Relaxed structures from a DFT study of the C40 TaSi2(0001) / 6.7 O atoms per nm² / C40 TaSi2(0001) junction

They can include metastable forms and reference structures, such as a clean host or a free molecule. Learned potentials proposed many of the starting structures, and made any amorphous part.

The stack (O4Si58Ta29), relaxed in r2SCAN under constraints:
91
Lattice="8.2734 0 0 -4.1367 7.1649 0 0 0 36" pbc="T T F"
Si 0.758 1.194 6.5
Si 3.379 1.194 6.5
Ta 6.205 1.194 6.5
Si -0.758 3.582 6.5
Ta 2.068 3.582 6.5
Si 4.894 3.582 6.5
Ta -2.068 5.971 6.5
Si 0.758 5.971 6.5
Si 3.379 5.971 6.5
Ta 4.137 0 8.686
Si 1.413 0.059 8.686
Si 2.724 2.329 8.686
Ta 0 2.388 8.686
Si 5.55 2.447 8.686
Si -1.413 4.718 8.686
Si 1.413 4.836 8.686
Ta 4.137 4.777 8.686
Si 2.724 7.106 8.686
Ta 0.005 0.004 10.874
Si 2.715 0.063 10.883
Si 1.432 2.344 10.858
Ta 4.137 2.388 10.898
Si 6.841 2.432 10.858
Si -2.714 4.714 10.883
Ta -0.005 4.773 10.874
Si 2.718 4.846 10.874
Si 1.418 7.096 10.874
Ta 6.163 1.174 13.018
Ta 2.11 3.602 13.018
Si 3.364 1.19 13.13
Si 0.621 1.306 13.092
Si -0.621 3.471 13.092
Si 4.909 3.586 13.13
Si 3.451 5.949 13.062
Ta -2.068 5.971 13.079
Si 0.686 5.992 13.062
Si 1.396 0.304 15.084
O 5.897 1.067 15.07
O 2.377 3.71 15.07
Si -1.395 4.472 15.084
Ta 4.122 0.008 15.477
Ta 4.151 4.769 15.477
Si 2.504 2.225 15.847
Si 5.769 2.551 15.847
O -0.05 5.106 15.864
O 4.187 6.836 15.864
Si 2.715 0.077 17.805
Si -1.248 2.38 17.839
Si 1.248 2.396 17.839
Si 5.558 4.699 17.805
Ta 4.137 2.388 17.854
Ta -0.005 4.819 17.917
Si 2.767 4.787 17.866
Ta 4.142 7.123 17.917
Si 1.37 7.155 17.866
Si 3.367 1.193 20.043
Si 4.907 3.583 20.043
Ta -2.068 5.971 20.036
Si 0.759 1.176 20.071
Ta 6.203 1.198 20.06
Si -0.759 3.6 20.071
Ta 2.07 3.578 20.06
Si 0.775 5.974 20.051
Si 3.362 5.967 20.051
Si 1.414 0.046 22.247
Ta 4.139 0.005 22.241
Si 2.726 2.336 22.247
Si 5.547 2.44 22.247
Si -1.414 4.73 22.247
Ta 4.134 4.771 22.241
Ta 0 2.388 22.252
Si 1.414 4.834 22.25
Si 2.723 7.108 22.25
Ta 0 0 24.433
Si 2.724 0.059 24.433
Si 1.413 2.329 24.433
Si -1.413 2.447 24.433
Ta 4.137 2.388 24.433
Si -2.724 4.717 24.433
Ta 0 4.776 24.433
Si 2.724 4.836 24.433
Si 1.413 7.106 24.433
Si 0.758 1.194 26.618
Si 3.379 1.194 26.618
Ta 6.205 1.194 26.618
Si -0.758 3.582 26.618
Ta 2.068 3.582 26.618
Si 4.894 3.582 26.618
Ta -2.068 5.971 26.618
Si 0.758 5.971 26.618
Si 3.379 5.971 26.618

The stack (O4Si64Ta32), relaxed in r2SCAN under constraints:
100
Lattice="8.2734 0 0 -4.1367 7.1649 0 0 0 36" pbc="T T F"
Si 0.758 1.194 6.5
Si 3.379 1.194 6.5
Ta 6.205 1.194 6.5
Si -0.758 3.582 6.5
Ta 2.068 3.582 6.5
Si 4.894 3.582 6.5
Ta -2.068 5.971 6.5
Si 0.758 5.971 6.5
Si 3.379 5.971 6.5
Ta 4.137 0 8.686
Si 1.413 0.059 8.686
Si 2.724 2.329 8.686
Ta 0 2.388 8.686
Si 5.55 2.447 8.686
Si -1.413 4.718 8.686
Si 1.413 4.836 8.686
Ta 4.137 4.777 8.686
Si 2.724 7.106 8.686
Si 2.722 0.061 10.861
Si 1.413 2.333 10.876
Ta 4.137 2.383 10.875
Si 6.856 2.432 10.869
Si 5.55 4.713 10.86
Ta -0.002 4.771 10.868
Si 2.724 4.822 10.884
Si 1.416 7.107 10.876
Ta 4.141 7.154 10.871
Si -0.758 3.545 13.044
Ta -2.073 5.968 13.024
Si 0.733 1.205 13.063
Si 3.358 1.185 13.067
Ta 6.193 1.186 13.057
Ta 2.063 3.586 13.073
Si 4.891 3.598 13.063
Si 0.771 5.983 13.065
Si 3.376 5.962 13.098
Si 1.37 0.036 15.21
Ta 4.183 0.023 15.228
Si -1.31 4.796 15.181
Ta -0.036 2.364 15.349
Si 2.743 2.407 15.324
Si 5.47 2.402 15.269
Ta 4.16 4.818 15.278
Si 1.325 4.771 15.417
Si 2.77 7.115 15.447
O -0.123 2.303 17.315
Si 3.611 1.452 17.352
Si -2.581 4.837 17.356
Si 0.465 5.921 17.502
Ta 6.289 1.336 17.665
Ta 1.728 3.282 17.687
Si 3.348 5.632 17.673
O 2.073 1.107 18.012
O 5.942 3.352 18.029
O -1.21 5.653 18.043
Si 3.27 3.375 19.839
Ta 1.814 5.845 19.792
Si 4.673 5.838 19.845
Si 4.652 1.112 19.859
Si -1.043 5.681 19.875
Si 7.397 0.991 19.988
Ta 1.79 1.068 20
Si 0.422 3.525 19.973
Ta 5.986 3.379 20.095
Si 2.572 2.271 22.115
Ta 3.908 4.624 22.103
Si 1.075 4.658 22.082
Ta -0.29 7.028 22.073
Si 2.567 7.002 22.089
Si 5.174 2.218 22.167
Ta -0.247 2.252 22.177
Si -1.558 4.627 22.193
Si -3.088 7.024 22.167
Si 0.396 0.986 24.336
Ta 5.951 1.03 24.323
Si 3.224 1.097 24.305
Ta 1.81 3.449 24.316
Si 4.531 3.381 24.32
Si -0.904 3.498 24.342
Ta -2.328 5.825 24.343
Si 0.399 5.787 24.301
Si 3.223 5.864 24.312
Ta 1.811 1.049 26.511
Si 7.361 0.989 26.511
Si 4.535 1.108 26.511
Si 3.224 3.378 26.511
Ta 5.948 3.437 26.511
Si 0.398 3.496 26.511
Si -0.912 5.766 26.511
Ta 1.811 5.825 26.511
Si 4.535 5.884 26.511
Ta -0.257 2.243 28.697
Si 2.569 2.243 28.697
Si 5.19 2.243 28.697
Si -1.568 4.631 28.697
Si 1.054 4.631 28.697
Ta 3.88 4.631 28.697
Si -3.083 7.019 28.697
Ta -0.257 7.019 28.697
Si 2.569 7.019 28.697

The stack (O4Si58Ta29), relaxed in r2SCAN under constraints:
91
Lattice="8.2734 0 0 -4.1367 7.1649 0 0 0 36" pbc="T T F"
Si 0.758 1.194 6.5
Si 3.379 1.194 6.5
Ta 6.205 1.194 6.5
Si -0.758 3.582 6.5
Ta 2.068 3.582 6.5
Si 4.894 3.582 6.5
Ta -2.068 5.971 6.5
Si 0.758 5.971 6.5
Si 3.379 5.971 6.5
Ta 4.137 0 8.686
Si 1.413 0.059 8.686
Si 2.724 2.329 8.686
Ta 0 2.388 8.686
Si 5.55 2.447 8.686
Si -1.413 4.718 8.686
Si 1.413 4.836 8.686
Ta 4.137 4.777 8.686
Si 2.724 7.106 8.686
Ta 0.001 4.786 10.843
Si 2.724 4.809 10.848
Si 2.703 0.035 10.871
Si 1.4 2.341 10.872
Si 6.869 2.422 10.87
Si -2.708 4.74 10.872
Si 1.414 7.145 10.855
Ta 4.134 7.16 10.852
Ta 4.132 2.386 10.959
Si 0.831 1.059 13.047
Ta 6.191 1.215 13.031
Ta 2.088 3.581 12.986
Si -0.85 3.721 12.997
Si 3.418 5.86 12.97
Si 0.76 6.065 12.955
Ta -2.077 5.968 13.1
Si 3.343 1.131 13.177
Si 4.91 3.62 13.154
O -0.335 1.205 14.347
O 0.278 3.583 14.312
Si 2.985 2.38 15.213
Si 5.43 2.405 15.284
Ta 3.921 4.803 15.302
Ta 0.375 7.082 15.303
Si -0.136 2.459 15.522
O 2.132 5.938 15.559
Si -1.897 5.747 15.748
O 1.455 1.908 15.825
Ta -1.755 3.42 17.447
Si 4.974 1.159 17.592
Si 3.538 3.508 17.601
Ta 2.172 5.931 17.57
Si -3.433 6.016 17.592
Ta 2.216 1.126 17.718
Si -0.466 5.892 17.658
Si 7.667 1.035 17.798
Si 0.918 3.638 17.832
Si 5.636 2.362 19.797
Si -1.169 4.684 19.834
Ta 4.309 4.717 19.832
Ta 0.169 2.325 19.892
Si 3.009 2.304 19.863
Si 1.493 4.763 19.916
Si -2.643 7.107 19.864
Ta 0.16 7.098 19.881
Si 2.968 7.054 19.9
Ta 6.383 1.147 22.036
Si 4.962 3.474 22.039
Ta -1.89 5.91 22.049
Si 0.829 1.068 22.057
Si 3.668 1.194 22.05
Ta 2.241 3.519 22.05
Si -0.481 3.589 22.056
Si 0.812 5.861 22.073
Si 3.675 5.954 22.059
Si -0.48 1.072 24.234
Ta 2.243 1.131 24.234
Si 4.967 1.19 24.234
Ta -1.893 3.519 24.234
Si 3.656 3.46 24.234
Si 0.83 3.579 24.234
Si -0.48 5.849 24.234
Ta 2.243 5.908 24.234
Si -3.306 5.967 24.234
Ta 0.175 2.325 26.42
Si 3.001 2.325 26.42
Si 5.622 2.325 26.42
Si -1.136 4.714 26.42
Si 1.486 4.714 26.42
Ta 4.312 4.714 26.42
Si -2.651 7.102 26.42
Ta 0.175 7.102 26.42
Si 3.001 7.102 26.42

The stack (O4Si64Ta32), relaxed in r2SCAN under constraints:
100
Lattice="8.2734 0 0 -4.1367 7.1649 0 0 0 36" pbc="T T F"
Si 0.758 1.194 6.5
Si 3.379 1.194 6.5
Ta 6.205 1.194 6.5
Si -0.758 3.582 6.5
Ta 2.068 3.582 6.5
Si 4.894 3.582 6.5
Ta -2.068 5.971 6.5
Si 0.758 5.971 6.5
Si 3.379 5.971 6.5
Ta 4.137 0 8.686
Si 1.413 0.059 8.686
Si 2.724 2.329 8.686
Ta 0 2.388 8.686
Si 5.55 2.447 8.686
Si -1.413 4.718 8.686
Si 1.413 4.836 8.686
Ta 4.137 4.777 8.686
Si 2.724 7.106 8.686
Ta 0 0.012 10.88
Si 2.72 0.06 10.87
Si 1.411 2.342 10.892
Si -1.409 2.443 10.876
Ta 4.137 2.39 10.871
Si -2.721 4.722 10.867
Ta 0.003 4.763 10.87
Si 2.723 4.82 10.877
Si 1.411 7.106 10.87
Si 0.761 5.97 13.039
Si 3.377 5.954 13.032
Si 0.774 1.195 13.114
Si 3.362 1.196 13.053
Ta 6.198 1.191 13.056
Si -0.77 3.573 13.089
Ta 2.065 3.584 13.112
Si 4.914 3.583 13.062
Ta -2.064 5.964 13.057
Ta 4.121 0.006 15.162
Si 5.421 2.369 15.248
Ta 4.17 4.785 15.191
Si 2.748 7.078 15.232
Ta 0.008 2.394 15.298
Si 2.854 2.423 15.336
Si -1.246 4.813 15.293
Si -2.839 7.101 15.309
Si 1.354 4.849 15.393
O 3.926 0.051 17.199
O 4.276 4.601 17.206
Si 7.738 0.68 17.401
Ta 2.097 1.147 17.517
Ta 6.176 3.596 17.473
Si 0.724 3.735 17.53
Si -0.662 5.736 17.841
O 6.405 1.599 17.892
Si 3.531 3.227 17.85
O 2.992 6.598 18.384
Si 0.697 1.179 19.79
Si -0.68 3.447 19.839
Si 3.45 5.705 19.761
Si 3.441 1.05 19.864
Ta 6.198 1.08 19.861
Ta 2.02 3.487 19.929
Si 4.843 3.523 19.868
Ta -2.09 5.849 19.938
Si 0.702 5.876 19.9
Si 6.911 2.279 22.048
Si -1.353 7.084 22.04
Ta 4.076 7.069 21.999
Si 1.261 2.286 22.054
Ta 4.095 2.292 22.052
Ta -0.072 4.683 22.061
Si 2.781 4.683 22.08
Si 5.395 4.694 22.077
Si 1.256 7.062 22.073
Si 4.748 1.044 24.249
Ta 2.026 1.106 24.244
Si 7.576 1.14 24.236
Si 3.44 3.544 24.245
Ta 6.163 3.487 24.245
Si 4.745 5.84 24.237
Si 0.612 3.434 24.25
Si -0.7 5.942 24.252
Ta 2.024 5.876 24.263
Si 3.437 1.038 26.436
Ta 6.161 1.097 26.436
Si 0.611 1.156 26.436
Si -0.699 3.426 26.436
Ta 2.024 3.486 26.436
Si 4.748 3.545 26.436
Si 3.437 5.815 26.436
Ta -2.112 5.874 26.436
Si 0.611 5.933 26.436
Si 1.267 2.291 28.621
Ta 4.093 2.291 28.621
Si 6.919 2.291 28.621
Ta -0.044 4.68 28.621
Si 2.782 4.68 28.621
Si 5.403 4.68 28.621
Si -1.355 7.068 28.621
Si 1.267 7.068 28.621
Ta 4.093 7.068 28.621

The stack (O4Si62Ta31), relaxed in r2SCAN under constraints:
97
Lattice="8.2734 0 0 -4.1367 7.1649 0 0 0 36" pbc="T T F"
Si 0.758 1.194 6.5
Si 3.379 1.194 6.5
Ta 6.205 1.194 6.5
Si -0.758 3.582 6.5
Ta 2.068 3.582 6.5
Si 4.894 3.582 6.5
Ta -2.068 5.971 6.5
Si 0.758 5.971 6.5
Si 3.379 5.971 6.5
Ta 4.137 0 8.686
Si 1.413 0.059 8.686
Si 2.724 2.329 8.686
Ta 0 2.388 8.686
Si 5.55 2.447 8.686
Si -1.413 4.718 8.686
Si 1.413 4.836 8.686
Ta 4.137 4.777 8.686
Si 2.724 7.106 8.686
Ta 0 0.001 10.872
Si 2.713 0.047 10.872
Si 1.412 2.322 10.859
Ta 4.14 2.387 10.873
Si -1.415 2.451 10.872
Si -2.722 4.728 10.887
Ta -0.002 4.774 10.878
Si 2.732 4.839 10.865
Si 1.417 7.11 10.863
Ta 6.208 1.19 13.032
Ta 2.057 3.591 13.008
Si 0.733 1.238 13.067
Si 3.377 1.178 13.057
Si -0.761 3.587 13.1
Si 4.884 3.584 13.086
Ta -2.068 5.986 13.105
Si 0.774 5.983 13.065
Si 3.372 5.962 13.104
Si 2.834 2.358 15.174
Si 1.431 4.802 15.237
Ta 0.038 7.147 15.227
Si 1.196 0.044 15.306
Si 5.444 2.326 15.269
Ta -0.042 2.416 15.326
Si -1.515 4.706 15.288
Ta 4.092 4.724 15.347
Si 6.866 0.035 15.423
O -0.17 2.608 17.338
Si 2.173 0.392 17.401
Ta 0.023 4.695 17.357
O 3.995 4.714 17.39
Si 2.511 5.632 17.4
O -0.382 6.892 17.371
O 2.503 1.991 17.72
Si 2.977 2.297 19.333
Si 2.795 7.08 19.323
Ta -0.128 2.346 19.351
Si -2.955 6.995 19.43
Si 5.443 2.221 19.466
Si 1.433 4.553 19.48
Ta 4.101 4.64 19.526
Si -1.538 4.704 19.452
Ta 0.042 6.971 19.528
Ta 2.078 1.066 21.565
Si 4.905 1.062 21.647
Si 7.524 1.09 21.629
Si 0.732 3.424 21.615
Si -0.778 5.832 21.637
Ta 2.062 5.848 21.624
Si 3.371 3.456 21.687
Ta 6.196 3.453 21.679
Si 4.892 5.829 21.679
Si 6.859 2.189 23.837
Si 1.416 2.292 23.818
Ta 4.135 2.251 23.847
Ta -0.004 4.637 23.829
Si 2.716 4.596 23.834
Si -1.416 6.992 23.818
Ta 4.132 7.038 23.848
Si 1.413 7.077 23.835
Si 5.549 4.705 23.851
Si 5.546 2.195 26.023
Ta -0.004 2.254 26.023
Si 2.72 2.313 26.023
Si 1.409 4.583 26.023
Ta 4.133 4.642 26.023
Si -1.417 4.702 26.023
Si -2.727 6.972 26.023
Ta -0.004 7.031 26.023
Si 2.72 7.09 26.023
Ta 2.065 1.06 28.208
Si 4.891 1.06 28.208
Si 7.512 1.06 28.208
Si 0.754 3.448 28.208
Si 3.375 3.448 28.208
Ta 6.201 3.448 28.208
Si -0.761 5.837 28.208
Ta 2.065 5.837 28.208
Si 4.891 5.837 28.208

The stack (O4Si62Ta31), relaxed in r2SCAN under constraints:
97
Lattice="8.2734 0 0 -4.1367 7.1649 0 0 0 36" pbc="T T F"
Si 0.758 1.194 6.5
Si 3.379 1.194 6.5
Ta 6.205 1.194 6.5
Si -0.758 3.582 6.5
Ta 2.068 3.582 6.5
Si 4.894 3.582 6.5
Ta -2.068 5.971 6.5
Si 0.758 5.971 6.5
Si 3.379 5.971 6.5
Ta 4.137 0 8.686
Si 1.413 0.059 8.686
Si 2.724 2.329 8.686
Ta 0 2.388 8.686
Si 5.55 2.447 8.686
Si -1.413 4.718 8.686
Si 1.413 4.836 8.686
Ta 4.137 4.777 8.686
Si 2.724 7.106 8.686
Ta 0.003 0.005 10.868
Si 2.728 0.06 10.876
Si 1.417 2.347 10.884
Ta 4.138 2.383 10.855
Si 6.853 2.431 10.877
Si 5.548 4.718 10.874
Ta 0.001 4.773 10.873
Si 2.723 4.82 10.887
Si 1.418 7.111 10.873
Si 3.391 5.97 13.047
Si 0.747 1.22 13.078
Si 3.371 1.199 13.062
Ta 6.198 1.186 13.085
Si -0.761 3.569 13.056
Ta 2.074 3.566 13.117
Si 4.867 3.563 13.057
Ta -2.068 5.988 13.055
Si 0.774 5.953 13.061
Si -1.453 4.735 15.182
Ta 4.176 4.785 15.218
Ta 0.019 7.129 15.179
Si 1.351 0.107 15.31
Ta -0.054 2.441 15.28
Si 5.422 2.39 15.325
Si 1.518 4.867 15.267
Si 2.878 7.155 15.296
Si 2.929 2.299 15.654
Si 5.915 0.898 17.308
O 2.761 2.294 17.317
O 0.002 2.715 17.265
Ta -0.062 4.822 17.287
O 4.308 4.884 17.285
Si -2.5 5.797 17.271
O 0.315 7.045 17.28
Si 2.945 2.492 18.96
Si 1.237 0.048 19.176
Si 5.412 2.389 19.242
Si 2.897 7.155 19.239
Ta -0.075 2.473 19.263
Si 1.52 4.702 19.308
Si -1.447 4.845 19.379
Ta 4.167 4.794 19.376
Ta 0.036 7.116 19.374
Ta 2.097 1.223 21.37
Si 4.911 1.212 21.482
Si 7.503 1.216 21.477
Ta -2.061 3.581 21.522
Si 0.766 3.589 21.458
Si 3.386 3.597 21.514
Si -3.363 6.008 21.498
Si -0.764 5.984 21.516
Ta 2.06 5.994 21.494
Ta 0.001 0.012 23.695
Si 5.548 0.06 23.69
Si 6.87 2.337 23.691
Si 1.418 2.426 23.657
Ta 4.135 2.392 23.696
Si 2.728 4.729 23.677
Si -2.728 4.845 23.692
Ta 0.006 4.778 23.679
Si -1.417 7.15 23.666
Ta 4.138 0.007 25.87
Si 6.861 0.066 25.87
Si 5.551 2.336 25.87
Ta 0.001 2.395 25.87
Si 2.725 2.454 25.87
Si 1.414 4.724 25.87
Si -1.412 4.842 25.87
Ta 4.138 4.783 25.87
Si -2.723 7.112 25.87
Ta 2.069 1.201 28.056
Si 4.895 1.201 28.056
Si 7.517 1.201 28.056
Ta -2.067 3.589 28.056
Si 0.759 3.589 28.056
Si 3.38 3.589 28.056
Si -3.378 5.977 28.056
Si -0.757 5.977 28.056
Ta 2.069 5.977 28.056

The stack (O4Si64Ta32), relaxed in r2SCAN under constraints:
100
Lattice="8.2734 0 0 -4.1367 7.1649 0 0 0 36" pbc="T T F"
Si 0.758 1.194 6.5
Si 3.379 1.194 6.5
Ta 6.205 1.194 6.5
Si -0.758 3.582 6.5
Ta 2.068 3.582 6.5
Si 4.894 3.582 6.5
Ta -2.068 5.971 6.5
Si 0.758 5.971 6.5
Si 3.379 5.971 6.5
Ta 4.137 0 8.686
Si 1.413 0.059 8.686
Si 2.724 2.329 8.686
Ta 0 2.388 8.686
Si 5.55 2.447 8.686
Si -1.413 4.718 8.686
Si 1.413 4.836 8.686
Ta 4.137 4.777 8.686
Si 2.724 7.106 8.686
Ta 0.006 0.002 10.868
Si 2.725 0.063 10.867
Si 1.418 2.343 10.864
Ta 4.138 2.399 10.876
Si 6.855 2.434 10.865
Si -2.723 4.716 10.873
Ta -0.007 4.788 10.867
Si 2.724 4.832 10.877
Si 1.415 7.12 10.885
Si 0.761 1.236 13.046
Si -0.726 3.546 13.032
Ta -2.042 5.97 13.049
Si 3.382 1.189 13.067
Ta 6.21 1.184 13.078
Ta 2.08 3.59 13.056
Si 4.919 3.587 13.089
Si 0.777 5.975 13.08
Si 3.363 5.956 13.072
Si -1.35 4.64 15.131
Si 1.265 0.018 15.196
Ta -0.029 7.123 15.203
Ta 0.004 2.396 15.344
Si 2.786 2.378 15.272
Ta 4.092 4.747 15.271
Si 5.47 2.305 15.373
Si 2.841 7.151 15.414
Si 1.361 4.826 15.459
O 0.114 2.44 17.308
O -0.774 6.319 17.27
Si 4.65 3.339 17.413
Si -2.254 7.102 17.468
Si 0.903 6.066 17.611
Ta 6.576 1.441 17.721
Ta 1.972 3.437 17.694
Si 3.797 6.065 17.663
O 2.36 1.411 18.016
O -2.054 3.596 18.007
Si -3.215 6.087 19.824
Ta 2.171 6.078 19.846
Si 4.952 1.372 19.886
Si 3.561 3.632 19.885
Si -0.485 1.225 20.001
Ta -1.904 3.681 20.02
Si 0.766 3.73 19.981
Ta 2.2 1.313 20.083
Si -0.605 6.03 20.055
Si 7.09 0.085 22.118
Si 5.585 2.487 22.15
Si 1.459 4.889 22.118
Ta 4.283 4.869 22.136
Si 1.436 0.098 22.19
Ta 4.275 0.123 22.178
Ta 0.143 2.49 22.211
Si 2.977 2.502 22.18
Si -1.168 4.876 22.21
Ta 6.348 1.292 24.349
Si 4.932 3.639 24.346
Si 3.622 6.119 24.343
Si 0.792 1.235 24.371
Si 3.626 1.362 24.364
Si -0.507 3.745 24.378
Ta 2.207 3.699 24.358
Si 0.803 6.023 24.353
Ta -1.926 6.079 24.371
Si -0.513 1.241 26.548
Ta 2.211 1.3 26.548
Si 4.935 1.359 26.548
Si 3.624 3.629 26.548
Ta -1.926 3.688 26.548
Si 0.798 3.748 26.548
Si -0.513 6.018 26.548
Si -3.339 6.136 26.548
Ta 2.211 6.077 26.548
Si 1.453 0.106 28.734
Ta 4.279 0.106 28.734
Si 7.106 0.106 28.734
Ta 0.143 2.494 28.734
Si 2.969 2.494 28.734
Si 5.59 2.494 28.734
Si -1.168 4.883 28.734
Si 1.453 4.883 28.734
Ta 4.279 4.883 28.734

The stack (O4Si58Ta29), relaxed in r2SCAN under constraints:
91
Lattice="8.2734 0 0 -4.1367 7.1649 0 0 0 36" pbc="T T F"
Si 0.758 1.194 6.5
Si 3.379 1.194 6.5
Ta 6.205 1.194 6.5
Si -0.758 3.582 6.5
Ta 2.068 3.582 6.5
Si 4.894 3.582 6.5
Ta -2.068 5.971 6.5
Si 0.758 5.971 6.5
Si 3.379 5.971 6.5
Ta 4.137 0 8.686
Si 1.413 0.059 8.686
Si 2.724 2.329 8.686
Ta 0 2.388 8.686
Si 5.55 2.447 8.686
Si -1.413 4.718 8.686
Si 1.413 4.836 8.686
Ta 4.137 4.777 8.686
Si 2.724 7.106 8.686
Ta 8.271 0.001 10.869
Si 2.718 0.061 10.873
Si 1.425 2.342 10.859
Ta 4.135 2.397 10.913
Si 6.846 2.446 10.857
Si -2.715 4.74 10.9
Ta -0.01 4.784 10.862
Si 2.721 4.846 10.881
Si 1.41 7.094 10.872
Ta 6.184 1.169 12.994
Si 0.661 1.262 13.015
Ta 2.142 3.587 12.995
Si -0.558 3.452 13.086
Si 4.938 3.588 13.127
Si 0.765 5.932 13.074
Si 3.376 5.92 13.117
Ta -2.096 6.034 13.103
Si 3.369 1.208 13.155
O 5.983 1.052 15.048
Si -1.385 4.477 15.042
Si 1.492 0.304 15.256
Si 2.986 2.498 15.32
Ta 4.259 4.783 15.422
Ta 0.066 7.141 15.385
O 1.323 2.021 15.696
Si 5.864 2.54 15.815
O -0.016 5.071 15.803
O 4.17 6.9 15.821
Si 1.332 2.29 17.612
Si 2.715 0.104 17.682
Ta 4.129 2.395 17.727
Si -2.706 4.708 17.747
Si 2.735 4.755 17.667
Si -1.145 2.387 17.789
Ta 0.013 4.819 17.832
Si 1.372 7.162 17.816
Ta 4.149 7.099 17.866
Si 3.392 1.195 19.946
Ta 2.079 3.573 19.941
Si 4.928 3.566 19.935
Ta -2.048 5.968 19.945
Si 0.786 1.187 19.98
Ta 6.238 1.191 19.98
Si -0.73 3.599 19.99
Si 3.373 5.94 19.966
Si 0.789 5.975 19.968
Si 2.743 2.333 22.143
Ta 4.153 4.757 22.145
Si 1.433 0.042 22.152
Ta 4.157 0.001 22.154
Ta 0.017 2.382 22.168
Si 5.567 2.435 22.156
Si -1.399 4.726 22.159
Si 1.433 4.815 22.154
Si 2.744 7.094 22.156
Si 2.742 0.05 24.341
Si 1.432 2.32 24.341
Si -1.395 2.439 24.341
Ta 4.155 2.379 24.341
Si -2.705 4.709 24.341
Ta 0.019 4.768 24.341
Si 2.742 4.827 24.341
Si 1.432 7.097 24.341
Ta -4.118 7.156 24.341
Si 0.776 1.185 26.527
Si 3.397 1.185 26.527
Ta 6.224 1.185 26.527
Si -0.739 3.574 26.527
Ta 2.087 3.574 26.527
Si 4.913 3.574 26.527
Ta -2.05 5.962 26.527
Si 0.776 5.962 26.527
Si 3.397 5.962 26.527

The stack (O4Si64Ta32), relaxed in r2SCAN under constraints:
100
Lattice="8.2734 0 0 -4.1367 7.1649 0 0 0 36" pbc="T T F"
Si 0.758 1.194 6.5
Si 3.379 1.194 6.5
Ta 6.205 1.194 6.5
Si -0.758 3.582 6.5
Ta 2.068 3.582 6.5
Si 4.894 3.582 6.5
Ta -2.068 5.971 6.5
Si 0.758 5.971 6.5
Si 3.379 5.971 6.5
Ta 4.137 0 8.686
Si 1.413 0.059 8.686
Si 2.724 2.329 8.686
Ta 0 2.388 8.686
Si 5.55 2.447 8.686
Si -1.413 4.718 8.686
Si 1.413 4.836 8.686
Ta 4.137 4.777 8.686
Si 2.724 7.106 8.686
Ta 0.004 0 10.869
Si 2.723 0.056 10.868
Si 1.41 2.319 10.861
Si -1.411 2.446 10.878
Ta 4.136 2.388 10.879
Si -2.719 4.722 10.868
Ta -0.002 4.778 10.869
Si 2.716 4.836 10.858
Si 1.419 7.122 10.873
Ta 2.065 3.576 13.016
Si 3.373 5.957 13.043
Si 0.78 1.191 13.075
Si 3.382 1.166 13.082
Ta 6.201 1.198 13.076
Si -0.759 3.572 13.073
Si 4.889 3.601 13.069
Ta -2.062 5.966 13.052
Si 0.747 6.007 13.063
Si 1.296 4.714 15.186
Ta 4.029 4.753 15.224
Ta 4.196 0.012 15.318
Si 7.092 0.093 15.277
Ta 0.019 2.392 15.316
Si 2.776 2.36 15.267
Si 5.48 2.419 15.318
Si -1.526 4.768 15.347
Si -2.736 7.149 15.283
Si 2.136 6.056 17.096
O 0.058 2.298 17.337
Si -0.184 5.251 17.289
Ta 6.525 1.558 17.693
Ta 1.859 3.417 17.652
Si 4.505 4.365 17.659
Si 3.776 0.585 17.821
O 2.327 1.41 17.972
O 5.921 3.516 18.035
O 4.56 5.841 18.487
Si -0.537 6.026 19.75
Ta 2.3 6.058 19.804
Si 4.966 1.301 19.899
Si 3.51 3.566 19.924
Si -0.491 1.229 19.999
Si 0.784 3.758 19.972
Si -2.986 6.121 19.981
Ta 2.237 1.29 20.075
Ta -1.875 3.596 20.085
Si 7.156 0.046 22.094
Ta 4.313 0.066 22.115
Ta 4.354 4.842 22.09
Si 1.52 4.874 22.1
Si 1.494 0.085 22.228
Si 5.637 2.441 22.188
Ta 0.196 2.455 22.197
Si 3.02 2.46 22.189
Si -1.095 4.85 22.189
Si 3.683 1.308 24.344
Ta 6.406 1.252 24.342
Si 4.982 3.608 24.335
Ta 2.261 3.662 24.345
Si 0.853 5.995 24.33
Si 3.675 6.08 24.327
Si 0.842 1.202 24.369
Si -0.456 3.718 24.354
Ta -1.875 6.036 24.37
Si -0.46 1.202 26.535
Ta 2.264 1.261 26.535
Si 4.988 1.32 26.535
Ta -1.873 3.649 26.535
Si 3.677 3.59 26.535
Si 0.851 3.709 26.535
Si -0.46 5.979 26.535
Ta 2.264 6.038 26.535
Si -3.286 6.097 26.535
Si 1.506 0.067 28.72
Ta 4.332 0.067 28.72
Si 7.158 0.067 28.72
Ta 0.196 2.455 28.72
Si 3.022 2.455 28.72
Si 5.643 2.455 28.72
Si -1.115 4.844 28.72
Si 1.506 4.844 28.72
Ta 4.332 4.844 28.72
